Relaxed crystal structures

Ca2CrReO6 (Fm-3m), relaxed in r2SCAN:
{"group": "Fm-3m", "cell": {"a": 7.701}, "sites": [["Ca", "8c", 0.25, 0.25, 0.25], ["Cr", "4a", 0, 0, 0], ["Re", "4b", 0.5, 0.5, 0.5], ["O", "24e", 0.2495, 0, 0]]}

Ce2CrReN6 (I4mm), relaxed in r2SCAN:
{"group": "I4mm", "cell": {"a": 5.455, "c": 7.744}, "sites": [["Ce", "4b", 0, 0.5, 0], ["Cr", "2a", 0, 0, 0.2226], ["Re", "2a", 0, 0, 0.7269], ["N", "2a", 0, 0, 0.4698], ["N", "2a", 0, 0, 0.9726], ["N", "8c", 0.2485, 0.2485, 0.2155]]}

CrTh2ReN6 (Fm-3m), relaxed in r2SCAN:
{"group": "Fm-3m", "cell": {"a": 7.761}, "sites": [["Cr", "4a", 0, 0, 0], ["Th", "8c", 0.25, 0.25, 0.25], ["Re", "4b", 0.5, 0.5, 0.5], ["N", "24e", 0.249, 0, 0]]}

La2CrReN6 (Fm-3m), relaxed in r2SCAN:
{"group": "Fm-3m", "cell": {"a": 7.772}, "sites": [["La", "8c", 0.25, 0.25, 0.25], ["Cr", "4a", 0, 0, 0], ["Re", "4b", 0.5, 0.5, 0.5], ["N", "24e", 0.2475, 0, 0]]}

La2CrReN6 (Fm-3m), relaxed in PBEsol:
{"group": "Fm-3m", "cell": {"a": 7.715}, "sites": [["La", "8c", 0.25, 0.25, 0.25], ["Cr", "4a", 0, 0, 0], ["Re", "4b", 0.5, 0.5, 0.5], ["N", "24e", 0.2465, 0, 0]]}

La2AlCrO6 (Fm-3m), relaxed in r2SCAN:
{"group": "Fm-3m", "cell": {"a": 7.661}, "sites": [["La", "8c", 0.25, 0.25, 0.25], ["Cr", "4a", 0, 0, 0], ["Al", "4b", 0.5, 0.5, 0.5], ["O", "24e", 0.2547, 0, 0]]}

La2CoCrO6 (Fm-3m), relaxed in r2SCAN:
{"group": "Fm-3m", "cell": {"a": 7.657}, "sites": [["La", "8c", 0.25, 0.25, 0.25], ["Cr", "4a", 0, 0, 0], ["Co", "4b", 0.5, 0.5, 0.5], ["O", "24e", 0.2538, 0, 0]]}

Ce2AlCrO6 (Fm-3m), relaxed in r2SCAN:
{"group": "Fm-3m", "cell": {"a": 7.624}, "sites": [["Ce", "8c", 0.25, 0.25, 0.25], ["Cr", "4a", 0, 0, 0], ["Al", "4b", 0.5, 0.5, 0.5], ["O", "24e", 0.2547, 0, 0]]}

Mo6Cr2CN (Fm-3m), relaxed in r2SCAN:
{"group": "Fm-3m", "cell": {"a": 8.211}, "sites": [["Cr", "8c", 0.25, 0.25, 0.25], ["C", "4a", 0, 0, 0], ["N", "4b", 0.5, 0.5, 0.5], ["Mo", "24e", 0.2504, 0, 0]]}

La2BeCrO6 (Fm-3m), relaxed in r2SCAN:
{"group": "Fm-3m", "cell": {"a": 7.526}, "sites": [["La", "8c", 0.25, 0.25, 0.25], ["Cr", "4a", 0, 0, 0], ["Be", "4b", 0.5, 0.5, 0.5], ["O", "24e", 0.2525, 0, 0]]}

La2CrReN6 (Fm-3m), no spin, relaxed in r2SCAN:
{"group": "Fm-3m", "cell": {"a": 7.765}, "sites": [["La", "8c", 0.25, 0.25, 0.25], ["Cr", "4a", 0, 0, 0], ["Re", "4b", 0.5, 0.5, 0.5], ["N", "24e", 0.2471, 0, 0]]}
